Relaxed structures: P6/mmm LaCu2(0001) on Pm-3m NbRh3(111)

7 cells of LaCu2(0001) on 4 of NbRh3(111), with [1-540] along [10-1]; the film is strained by −3.7% and −3.7% in the plane and +5.9% along its normal. The learned potential PET-MAD placed the film on the substrate, for up to three pairs of terminations. DFT then relaxed up to 6 Å on each side of the interface, with the rest of the substrate held and the rest of the film rigid, and the same atoms of each slab alone.

The interface (42 Cu, 21 La, 24 Nb and 72 Rh atoms), relaxed in r2SCAN+rVV10:
159
Lattice="10.9168 0 0 -5.4584 9.4542 0 0 0 36" pbc="T T F"
Rh 0.001 1.598 6.536
Rh 5.46 1.598 6.536
Rh -1.35 3.929 6.534
Rh 1.344 3.933 6.533
Rh 4.109 3.929 6.534
Rh 6.802 3.933 6.533
Rh -2.728 6.325 6.536
Rh 2.731 6.325 6.536
Rh -4.079 8.656 6.534
Rh -1.385 8.66 6.533
Rh 1.38 8.656 6.534
Rh 4.073 8.66 6.533
Nb 2.73 1.577 6.634
Nb 8.189 1.577 6.634
Nb 0.001 6.304 6.634
Nb 5.46 6.304 6.634
Nb -0.005 3.155 8.636
Nb 5.453 3.155 8.636
Nb -2.734 7.882 8.636
Nb 2.724 7.882 8.636
Rh 1.36 0.788 8.741
Rh 4.095 0.787 8.741
Rh 6.818 0.788 8.741
Rh 9.553 0.787 8.741
Rh 2.728 3.155 8.741
Rh 8.186 3.155 8.741
Rh -1.369 5.515 8.741
Rh 1.366 5.514 8.741
Rh 4.089 5.515 8.741
Rh 6.824 5.514 8.741
Rh -0.001 7.882 8.741
Rh 5.457 7.882 8.741
Nb 0 0 10.96
Rh 2.729 0 10.96
Nb 5.458 0 10.96
Rh 8.188 0 10.96
Rh -1.365 2.364 10.96
Rh 1.365 2.364 10.96
Rh 4.094 2.364 10.96
Rh 6.823 2.364 10.96
Nb -2.729 4.727 10.96
Rh 0 4.727 10.96
Nb 2.729 4.727 10.96
Rh 5.458 4.727 10.96
Rh -4.094 7.091 10.96
Rh -1.365 7.091 10.96
Rh 1.365 7.091 10.96
Rh 4.094 7.091 10.96
Nb 2.733 1.575 13.126
Nb 8.194 1.57 13.13
Nb 0.004 6.303 13.125
Nb 5.464 6.301 13.13
Rh 0.001 1.575 13.168
Rh 5.458 1.584 13.175
Rh -1.362 3.935 13.172
Rh 1.361 3.939 13.172
Rh 4.098 3.938 13.184
Rh 6.819 3.934 13.177
Rh -2.736 6.302 13.174
Rh 2.738 6.3 13.173
Rh -4.086 8.668 13.17
Rh -1.36 8.664 13.172
Rh 1.363 8.662 13.173
Rh 4.094 8.665 13.17
Rh 1.359 0.799 15.385
Rh 4.103 0.783 15.376
Rh 6.815 0.781 15.375
Rh 9.568 0.788 15.389
Rh 2.728 3.141 15.38
Rh 8.176 3.132 15.376
Rh -1.363 5.522 15.365
Rh 1.363 5.526 15.367
Rh 4.116 5.522 15.409
Rh 6.811 5.503 15.409
Rh 0.006 7.871 15.418
Rh 5.471 7.88 15.374
Nb -0.005 3.139 15.517
Nb -2.718 7.868 15.475
Nb 2.719 7.879 15.488
Nb 5.461 3.17 15.555
Nb 2.711 4.723 17.445
Rh 2.731 0.017 17.545
Nb -2.685 4.699 17.463
Nb -5.423 9.445 17.527
Nb -0.014 9.441 17.522
Rh 8.207 0.002 17.553
Rh 4.076 2.301 17.606
Rh 6.835 2.28 17.603
Rh -0.013 4.739 17.558
Rh -1.367 7.046 17.638
Rh -4.082 7.117 17.585
Rh 4.12 7.147 17.583
Rh 1.385 2.387 17.677
Rh 9.533 2.352 17.655
Rh 1.394 7.065 17.682
Rh 5.46 4.734 17.832
Cu 6.985 0.304 19.728
Cu 2.463 1.222 19.723
Cu -0.04 1.593 19.733
Cu 5.472 2.297 19.683
Cu 3.411 3.519 19.699
Cu 7.482 3.558 19.685
Cu -0.993 3.912 19.725
Cu 1.04 5.41 19.732
Cu -3.353 5.937 19.691
Cu 3.422 5.915 19.653
Cu 5.479 7.082 19.694
Cu 0.001 7.747 19.729
Cu -2.465 8.204 19.671
Cu 3.914 8.959 19.715
La 5.46 4.687 21.623
La 4.607 0.559 21.71
La 8.57 1.899 21.733
La 2.321 7.45 21.716
La -4.613 8.805 21.719
La 1.46 3.348 21.758
La -1.471 6 21.782
Cu 6.215 2.423 23.723
Cu 3.893 2.894 23.72
Cu 7.78 4.213 23.733
Cu 3.13 5.143 23.726
Cu 7.022 6.468 23.724
Cu 4.698 6.929 23.729
Cu 7.013 0.178 23.755
Cu 2.344 1.086 23.782
Cu 0.002 1.524 23.779
Cu -0.797 3.771 23.779
Cu 0.796 5.58 23.779
Cu 0.006 7.83 23.779
Cu -2.335 8.272 23.773
Cu 3.904 9.174 23.759
La 4.685 0.626 25.749
La 8.584 1.977 25.749
La 1.566 3.328 25.749
La 5.465 4.678 25.749
La -1.553 6.029 25.749
La 2.346 7.379 25.749
La -4.672 8.73 25.749
Cu 7.033 0.177 27.831
Cu 2.354 1.079 27.836
Cu 0.015 1.528 27.831
Cu 6.253 2.429 27.836
Cu 3.914 2.878 27.831
Cu -0.765 3.78 27.836
Cu 7.812 4.229 27.831
Cu 3.134 5.13 27.836
Cu 0.794 5.58 27.831
Cu 7.033 6.481 27.836
Cu 4.693 6.93 27.831
Cu 0.015 7.832 27.836
Cu -2.325 8.281 27.831
Cu 3.914 9.182 27.836
La 4.693 0.624 29.599
La 8.591 1.975 29.599
La 1.574 3.326 29.599
La 5.472 4.676 29.599
La -1.546 6.027 29.599
La 2.353 7.377 29.599
La -4.665 8.728 29.599

The strained slab of P6/mmm LaCu2(0001) alone (42 Cu and 21 La atoms), relaxed in r2SCAN+rVV10:
63
Lattice="10.9168 0 0 -5.4584 9.4542 0 0 0 23.04" pbc="T T F"
Cu 7.021 0.157 6.573
Cu 2.344 1.059 6.574
Cu 0.002 1.507 6.573
Cu 6.245 2.41 6.573
Cu 3.904 2.857 6.574
Cu -0.772 3.759 6.573
Cu 7.804 4.21 6.572
Cu 3.126 5.108 6.574
Cu 0.786 5.559 6.573
Cu 7.024 6.461 6.572
Cu 4.683 6.91 6.572
Cu 0.006 7.81 6.573
Cu -2.335 8.262 6.573
Cu 3.903 9.161 6.573
La 4.683 0.607 8.503
La 8.582 1.958 8.502
La 1.565 3.308 8.503
La 5.464 4.659 8.502
La -1.554 6.01 8.502
La 2.344 7.359 8.502
La -4.675 8.71 8.502
Cu 7.022 0.155 10.538
Cu 2.338 1.053 10.539
Cu 0.003 1.506 10.538
Cu 6.239 2.404 10.538
Cu 3.903 2.856 10.538
Cu -0.78 3.754 10.538
Cu 7.802 4.207 10.538
Cu 3.119 5.104 10.538
Cu 0.784 5.558 10.538
Cu 7.017 6.455 10.537
Cu 4.683 6.908 10.538
Cu -0.001 7.806 10.538
Cu -2.336 8.259 10.538
Cu 3.898 9.156 10.538
La 4.678 0.601 12.56
La 8.577 1.952 12.56
La 1.559 3.303 12.56
La 5.458 4.653 12.56
La -1.56 6.004 12.56
La 2.339 7.354 12.56
La -4.679 8.705 12.56
Cu 7.026 0.152 14.643
Cu 2.348 1.054 14.648
Cu 0.008 1.503 14.643
Cu 6.247 2.404 14.648
Cu 3.907 2.853 14.643
Cu -0.771 3.755 14.648
Cu 7.806 4.204 14.643
Cu 3.128 5.105 14.648
Cu 0.788 5.555 14.643
Cu 7.026 6.456 14.648
Cu 4.687 6.905 14.643
Cu 0.008 7.807 14.648
Cu -2.331 8.256 14.643
Cu 3.907 9.157 14.648
La 4.686 0.599 16.411
La 8.585 1.95 16.411
La 1.567 3.301 16.411
La 5.466 4.651 16.411
La -1.552 6.002 16.411
La 2.347 7.352 16.411
La -4.671 8.703 16.411

The interface (42 Cu, 21 La, 24 Nb and 72 Rh atoms), relaxed in r2SCAN+rVV10:
159
Lattice="10.9168 0 0 -5.4584 9.4542 0 0 0 38.4" pbc="T T F"
Rh -1.35 3.929 7.449
Rh 1.344 3.933 7.448
Rh 4.109 3.929 7.449
Rh 6.802 3.933 7.448
Rh -4.079 8.656 7.449
Rh -1.385 8.66 7.448
Rh 1.38 8.656 7.449
Rh 4.073 8.66 7.448
Rh 0.001 1.598 7.451
Nb 2.73 1.577 7.549
Rh 5.46 1.598 7.451
Nb 8.189 1.577 7.549
Rh -2.728 6.325 7.451
Nb 0.001 6.304 7.549
Rh 2.731 6.325 7.451
Nb 5.46 6.304 7.549
Nb -0.005 3.155 9.551
Nb 5.453 3.155 9.551
Nb -2.734 7.882 9.551
Nb 2.724 7.882 9.551
Rh 1.36 0.788 9.655
Rh 4.095 0.787 9.656
Rh 6.818 0.788 9.655
Rh 9.553 0.787 9.656
Rh 2.728 3.155 9.655
Rh 8.186 3.155 9.655
Rh -1.369 5.515 9.655
Rh 1.366 5.514 9.656
Rh 4.089 5.515 9.655
Rh 6.824 5.514 9.656
Rh -0.001 7.882 9.655
Rh 5.457 7.882 9.655
Nb 0 0 11.875
Rh 2.729 0 11.875
Nb 5.458 0 11.875
Rh 8.188 0 11.875
Rh -1.365 2.364 11.875
Rh 1.365 2.364 11.875
Rh 4.094 2.364 11.875
Rh 6.823 2.364 11.875
Nb -2.729 4.727 11.875
Rh 0 4.727 11.875
Nb 2.729 4.727 11.875
Rh 5.458 4.727 11.875
Rh -4.094 7.091 11.875
Rh -1.365 7.091 11.875
Rh 1.365 7.091 11.875
Rh 4.094 7.091 11.875
Nb 2.736 1.573 14.029
Nb 8.192 1.572 14.026
Nb 0.007 6.299 14.024
Nb 5.464 6.298 14.028
Rh -0.001 1.578 14.097
Rh 5.46 1.576 14.093
Rh -1.36 3.934 14.091
Rh 1.36 3.937 14.092
Rh 4.094 3.937 14.094
Rh 6.821 3.938 14.093
Rh -2.729 6.308 14.09
Rh 2.729 6.308 14.091
Rh -4.089 8.665 14.097
Rh -1.369 8.663 14.089
Rh 1.369 8.663 14.092
Rh 4.092 8.664 14.097
Rh 1.386 0.801 16.3
Rh 4.081 0.78 16.309
Rh 6.845 0.783 16.303
Rh 9.535 0.795 16.3
Rh 2.712 3.137 16.309
Rh 8.2 3.137 16.306
Rh -1.359 5.518 16.276
Rh 1.361 5.511 16.283
Rh 4.096 5.532 16.31
Rh 6.822 5.534 16.306
Rh 0.002 7.87 16.278
Rh 5.457 7.852 16.3
Nb 5.457 3.151 16.353
Nb 0.004 3.14 16.463
Nb -2.743 7.879 16.453
Nb 2.736 7.89 16.463
Nb -2.718 4.718 18.342
Nb 2.741 4.72 18.348
Nb -5.446 9.445 18.293
Nb 0.017 9.449 18.344
Rh 4.113 2.369 18.535
Rh 6.807 2.379 18.533
Rh 5.456 4.708 18.528
Rh -1.343 7.076 18.539
Rh 1.333 7.072 18.547
Rh 0.006 4.758 18.554
Rh 8.18 0.043 18.656
Rh 1.405 2.349 18.655
Rh -1.358 2.369 18.664
Rh 4.085 7.089 18.665
Rh 6.798 7.062 18.66
Rh -2.72 9.442 18.662
La 3.731 1.512 20.971
La 7.795 2.397 20.965
La 0.553 3.912 21.001
La 4.964 5.46 20.979
La -2.274 7.02 20.989
La 1.852 7.91 20.987
La -5.407 9.423 21.258
Cu 6.263 0.856 23.034
Cu 3.169 3.594 23.045
Cu 7.095 4.909 23.024
Cu 2.393 5.79 23.043
Cu -0.714 8.546 23.045
Cu 5.507 3.12 23.061
Cu -1.544 4.474 23.06
Cu 0.046 6.273 23.067
Cu 8.586 0.328 23.168
Cu 1.548 1.846 23.169
Cu -0.824 2.195 23.165
Cu 6.376 7.186 23.165
Cu 4.011 7.544 23.182
Cu -3.039 9.064 23.174
La 3.96 1.335 25.088
La 7.826 2.661 25.08
La 0.817 4.044 25.091
La 4.739 5.335 25.088
La -2.261 6.72 25.09
La 1.591 8.045 25.087
La -5.41 9.419 25.166
Cu 8.64 0.42 27.148
Cu 6.3 0.869 27.143
Cu 1.622 1.77 27.148
Cu -0.718 2.22 27.143
Cu 5.52 3.121 27.148
Cu 3.18 3.571 27.143
Cu -1.498 4.472 27.148
Cu 7.079 4.921 27.143
Cu 2.401 5.822 27.148
Cu 0.061 6.272 27.143
Cu 6.3 7.173 27.148
Cu 3.96 7.622 27.143
Cu -0.718 8.524 27.148
Cu -3.058 8.973 27.143
La 3.968 1.322 29.171
La 7.867 2.673 29.171
La 0.849 4.024 29.171
La 4.748 5.374 29.171
La -2.27 6.725 29.171
La 1.629 8.075 29.171
La -5.389 9.426 29.171
Cu 8.646 0.424 31.071
Cu 6.307 0.874 31.07
Cu 1.628 1.775 31.071
Cu -0.711 2.224 31.07
Cu 5.527 3.126 31.071
Cu 3.188 3.575 31.07
Cu -1.491 4.476 31.071
Cu 7.087 4.926 31.07
Cu 2.408 5.827 31.071
Cu 0.069 6.276 31.07
Cu 6.307 7.178 31.071
Cu 3.968 7.627 31.07
Cu -0.711 8.528 31.071
Cu -3.05 8.977 31.07

The strained slab of P6/mmm LaCu2(0001) alone (42 Cu and 21 La atoms), relaxed in r2SCAN+rVV10:
63
Lattice="10.9168 0 0 -5.4584 9.4542 0 0 0 23.04" pbc="T T F"
La 3.959 1.312 6.632
La 7.857 2.662 6.632
La 0.84 4.013 6.632
La 4.738 5.364 6.632
La -2.279 6.714 6.632
La 1.619 8.065 6.632
La -5.399 9.415 6.632
Cu 8.638 0.413 8.415
Cu 6.296 0.861 8.415
Cu 1.62 1.764 8.415
Cu -0.722 2.211 8.415
Cu 5.519 3.115 8.415
Cu 3.177 3.562 8.415
Cu -1.499 4.465 8.415
Cu 7.075 4.913 8.415
Cu 2.4 5.816 8.415
Cu 0.057 6.263 8.415
Cu 6.299 7.167 8.415
Cu 3.956 7.614 8.415
Cu -0.719 8.517 8.415
Cu -3.062 8.964 8.415
La 3.956 1.314 10.423
La 7.855 2.665 10.423
La 0.837 4.016 10.423
La 4.736 5.366 10.423
La -2.282 6.717 10.423
La 1.617 8.067 10.423
La -5.401 9.418 10.423
Cu 8.639 0.417 12.48
Cu 6.299 0.867 12.474
Cu 1.621 1.768 12.48
Cu -0.719 2.217 12.474
Cu 5.52 3.118 12.48
Cu 3.18 3.568 12.474
Cu -1.498 4.469 12.48
Cu 7.079 4.918 12.474
Cu 2.401 5.82 12.48
Cu 0.061 6.269 12.474
Cu 6.3 7.17 12.48
Cu 3.96 7.62 12.474
Cu -0.718 8.521 12.48
Cu -3.058 8.97 12.474
La 3.968 1.32 14.502
La 7.867 2.67 14.502
La 0.849 4.021 14.502
La 4.747 5.371 14.502
La -2.27 6.722 14.502
La 1.629 8.073 14.502
La -5.389 9.423 14.502
Cu 8.645 0.422 16.402
Cu 6.307 0.871 16.401
Cu 1.628 1.772 16.402
Cu -0.711 2.222 16.401
Cu 5.526 3.123 16.402
Cu 3.188 3.572 16.401
Cu -1.492 4.474 16.402
Cu 7.086 4.923 16.401
Cu 2.407 5.824 16.402
Cu 0.068 6.274 16.401
Cu 6.306 7.175 16.402
Cu 3.967 7.624 16.401
Cu -0.712 8.525 16.402
Cu -3.051 8.975 16.401
